Relaxed structures from a DFT study of C6H6 adsorbed on Cu(111)

They can include metastable forms and reference structures, such as a clean host or a free molecule. Learned potentials proposed many of the starting structures, and made any amorphous part.

A slab (C6Cu64H6), relaxed in rev-vdW-DF2 with the first 32 atoms held:
76
Lattice="10.2041 0 0 -5.102 8.837 0 0 0 22.5" pbc="T T F"
Cu 1.276 0.736 6
Cu 3.826 0.736 6
Cu 6.378 0.736 6
Cu 8.929 0.736 6
Cu 0 2.946 6
Cu 2.551 2.946 6
Cu 5.102 2.946 6
Cu 7.653 2.946 6
Cu -1.276 5.155 6
Cu 1.275 5.155 6
Cu 3.826 5.155 6
Cu 6.378 5.155 6
Cu -2.551 7.364 6
Cu 0 7.364 6
Cu 2.551 7.364 6
Cu 5.102 7.364 6
Cu 0 0 8.083
Cu 2.551 0 8.083
Cu 5.102 0 8.083
Cu 7.653 0 8.083
Cu -1.276 2.209 8.083
Cu 1.275 2.209 8.083
Cu 3.826 2.209 8.083
Cu 6.378 2.209 8.083
Cu -2.551 4.418 8.083
Cu 0 4.418 8.083
Cu 2.551 4.418 8.083
Cu 5.102 4.418 8.083
Cu -3.827 6.628 8.083
Cu -1.276 6.628 8.083
Cu 1.276 6.628 8.083
Cu 3.826 6.628 8.083
Cu -0.035 1.493 10.146
Cu 2.517 1.493 10.148
Cu 5.07 1.492 10.143
Cu 7.616 1.492 10.141
Cu -1.31 3.701 10.145
Cu 1.24 3.702 10.15
Cu 3.792 3.702 10.148
Cu -0.033 5.912 10.145
Cu 2.516 5.912 10.146
Cu -1.31 8.121 10.15
Cu 1.241 8.123 10.141
Cu 3.792 8.12 10.149
Cu 6.342 3.702 10.15
Cu -2.588 5.913 10.157
Cu 5.07 5.913 10.158
Cu -3.862 8.117 10.158
Cu 1.232 0.771 12.2
Cu 3.788 0.766 12.204
Cu 6.335 0.761 12.211
Cu 8.88 0.768 12.202
Cu -0.043 2.971 12.215
Cu 2.507 2.971 12.216
Cu 5.057 2.963 12.203
Cu 7.614 2.963 12.203
Cu -1.308 5.175 12.198
Cu 1.233 5.179 12.215
Cu 3.775 5.174 12.2
Cu 6.337 5.166 12.217
Cu -2.581 7.395 12.216
Cu -0.034 7.39 12.203
Cu 2.5 7.39 12.203
Cu 5.045 7.396 12.216
H 0.912 0.315 15.19
H 6.603 4.203 15.192
H 4.313 5.185 15.181
C 6.473 5.287 15.18
H -1.606 5.695 15.194
C 5.188 5.84 15.178
C -2.61 6.126 15.186
C 5.022 7.23 15.177
C -2.774 7.515 15.185
H 4.018 7.66 15.186
C -4.061 8.067 15.183
H -1.9 8.169 15.2

A slab (C6Cu64H6), relaxed in rev-vdW-DF2 with the first 32 atoms held:
76
Lattice="10.2041 0 0 -5.102 8.837 0 0 0 22.5" pbc="T T F"
Cu 1.276 0.736 6
Cu 3.826 0.736 6
Cu 6.378 0.736 6
Cu 8.929 0.736 6
Cu 0 2.946 6
Cu 2.551 2.946 6
Cu 5.102 2.946 6
Cu 7.653 2.946 6
Cu -1.276 5.155 6
Cu 1.275 5.155 6
Cu 3.826 5.155 6
Cu 6.378 5.155 6
Cu -2.551 7.364 6
Cu 0 7.364 6
Cu 2.551 7.364 6
Cu 5.102 7.364 6
Cu 0 0 8.083
Cu 2.551 0 8.083
Cu 5.102 0 8.083
Cu 7.653 0 8.083
Cu -1.276 2.209 8.083
Cu 1.275 2.209 8.083
Cu 3.826 2.209 8.083
Cu 6.378 2.209 8.083
Cu -2.551 4.418 8.083
Cu 0 4.418 8.083
Cu 2.551 4.418 8.083
Cu 5.102 4.418 8.083
Cu -3.827 6.628 8.083
Cu -1.276 6.628 8.083
Cu 1.276 6.628 8.083
Cu 3.826 6.628 8.083
Cu -0.034 1.495 10.149
Cu 2.518 1.492 10.146
Cu 5.066 1.493 10.147
Cu 1.239 3.7 10.149
Cu 3.792 3.705 10.142
Cu 6.344 3.702 10.15
Cu -2.584 5.911 10.15
Cu 2.518 5.912 10.146
Cu 5.066 5.912 10.144
Cu -3.863 8.119 10.142
Cu -1.31 8.122 10.147
Cu 1.243 8.12 10.144
Cu 3.792 8.12 10.146
Cu 7.617 1.494 10.15
Cu -1.31 3.702 10.174
Cu -0.036 5.912 10.15
Cu 1.239 0.754 12.202
Cu 3.783 0.761 12.216
Cu 6.328 0.756 12.203
Cu 8.885 0.753 12.197
Cu -0.027 2.961 12.219
Cu 2.518 2.968 12.202
Cu 5.05 2.969 12.203
Cu 7.596 2.964 12.219
Cu -1.318 5.196 12.219
Cu 1.241 5.183 12.197
Cu 3.784 5.18 12.212
Cu 6.327 5.185 12.196
Cu -2.597 7.398 12.203
Cu -0.041 7.397 12.203
Cu 2.509 7.388 12.213
Cu 5.059 7.389 12.212
H 8.581 1.231 15.165
H 0.681 2.18 15.167
C 8.725 2.314 15.156
C -0.184 2.847 15.153
H 6.606 2.75 15.17
C 7.616 3.166 15.154
C 0 4.234 15.155
C -2.402 4.554 15.156
H 1.01 4.65 15.162
C -1.109 5.089 15.153
H 6.936 5.221 15.164
H -0.965 6.171 15.167

A slab (C6Cu64H6), relaxed in rev-vdW-DF2 with the first 32 atoms held:
76
Lattice="10.2041 0 0 -5.102 8.837 0 0 0 22.5" pbc="T T F"
Cu 1.276 0.736 6
Cu 3.826 0.736 6
Cu 6.378 0.736 6
Cu 8.929 0.736 6
Cu 0 2.946 6
Cu 2.551 2.946 6
Cu 5.102 2.946 6
Cu 7.653 2.946 6
Cu -1.276 5.155 6
Cu 1.275 5.155 6
Cu 3.826 5.155 6
Cu 6.378 5.155 6
Cu -2.551 7.364 6
Cu 0 7.364 6
Cu 2.551 7.364 6
Cu 5.102 7.364 6
Cu 0 0 8.083
Cu 2.551 0 8.083
Cu 5.102 0 8.083
Cu 7.653 0 8.083
Cu -1.276 2.209 8.083
Cu 1.275 2.209 8.083
Cu 3.826 2.209 8.083
Cu 6.378 2.209 8.083
Cu -2.551 4.418 8.083
Cu 0 4.418 8.083
Cu 2.551 4.418 8.083
Cu 5.102 4.418 8.083
Cu -3.827 6.628 8.083
Cu -1.276 6.628 8.083
Cu 1.276 6.628 8.083
Cu 3.826 6.628 8.083
Cu -0.034 1.493 10.149
Cu 5.068 1.494 10.145
Cu 7.616 1.494 10.145
Cu -1.314 3.702 10.142
Cu 1.24 3.704 10.147
Cu 3.794 3.701 10.144
Cu 6.342 3.702 10.145
Cu -2.586 5.914 10.149
Cu -0.035 5.911 10.147
Cu 2.514 5.911 10.147
Cu -1.313 8.119 10.149
Cu 1.24 8.124 10.142
Cu 3.792 8.12 10.149
Cu 2.514 1.494 10.15
Cu 5.065 5.913 10.15
Cu -3.863 8.122 10.174
Cu 1.231 0.78 12.219
Cu 3.79 0.766 12.197
Cu 6.333 0.762 12.212
Cu 8.877 0.767 12.196
Cu -0.048 2.983 12.201
Cu 2.509 2.98 12.202
Cu 5.059 2.97 12.212
Cu 7.609 2.972 12.212
Cu -1.315 5.175 12.205
Cu 1.23 5.181 12.216
Cu 3.775 5.174 12.202
Cu 6.333 5.172 12.197
Cu -2.583 7.382 12.219
Cu -0.037 7.388 12.204
Cu 2.496 7.388 12.202
Cu 5.042 7.381 12.218
C 0.002 0.138 15.133
C 1.267 0.736 15.137
H 9.308 0.761 15.13
H 1.357 1.825 15.144
C 4.987 7.58 15.141
H 3.404 0.404 15.168
H 6.047 5.696 15.173
H -1.903 6.758 15.191
C 6.138 6.784 15.159
H 4 7.115 15.15
C -2.8 7.381 15.164
C -2.686 8.775 15.156

A slab (C6Cu64H6), relaxed in rev-vdW-DF2 with the first 32 atoms held:
76
Lattice="10.2041 0 0 -5.102 8.837 0 0 0 22.5" pbc="T T F"
Cu 1.276 0.736 6
Cu 3.826 0.736 6
Cu 6.378 0.736 6
Cu 8.929 0.736 6
Cu 0 2.946 6
Cu 2.551 2.946 6
Cu 5.102 2.946 6
Cu 7.653 2.946 6
Cu -1.276 5.155 6
Cu 1.275 5.155 6
Cu 3.826 5.155 6
Cu 6.378 5.155 6
Cu -2.551 7.364 6
Cu 0 7.364 6
Cu 2.551 7.364 6
Cu 5.102 7.364 6
Cu 0 0 8.083
Cu 2.551 0 8.083
Cu 5.102 0 8.083
Cu 7.653 0 8.083
Cu -1.276 2.209 8.083
Cu 1.275 2.209 8.083
Cu 3.826 2.209 8.083
Cu 6.378 2.209 8.083
Cu -2.551 4.418 8.083
Cu 0 4.418 8.083
Cu 2.551 4.418 8.083
Cu 5.102 4.418 8.083
Cu -3.827 6.628 8.083
Cu -1.276 6.628 8.083
Cu 1.276 6.628 8.083
Cu 3.826 6.628 8.083
Cu 2.515 1.491 10.149
Cu 5.068 1.496 10.141
Cu 7.62 1.492 10.15
Cu -1.309 3.701 10.15
Cu 3.793 3.702 10.146
Cu 6.341 3.703 10.144
Cu -2.588 5.91 10.141
Cu -0.035 5.913 10.147
Cu 2.518 5.91 10.144
Cu 5.067 5.91 10.146
Cu -3.861 8.123 10.149
Cu -1.309 8.12 10.146
Cu 1.239 8.12 10.147
Cu -0.035 1.493 10.175
Cu 1.239 3.702 10.151
Cu 3.791 8.122 10.15
Cu 1.248 0.751 12.219
Cu 3.793 0.759 12.202
Cu 6.325 0.759 12.202
Cu 8.87 0.753 12.219
Cu -0.044 2.987 12.22
Cu 2.516 2.974 12.197
Cu 5.059 2.97 12.212
Cu 7.602 2.975 12.196
Cu -1.322 5.189 12.202
Cu 1.234 5.188 12.203
Cu 3.784 5.179 12.213
Cu 6.335 5.179 12.212
Cu -2.587 7.381 12.202
Cu -0.044 7.389 12.216
Cu 2.501 7.383 12.203
Cu 5.059 7.38 12.197
C 10.14 0.091 15.139
C 1.163 0.766 15.134
C 8.941 0.814 15.137
C -1.234 2.213 15.137
C 1.189 2.165 15.135
H 2.146 2.693 15.142
H 8.034 2.778 15.146
C -0.009 2.89 15.133
H 0.013 3.982 15.148
H 5.017 7.835 15.149
H 2.097 0.201 15.15
H 7.986 0.285 15.154
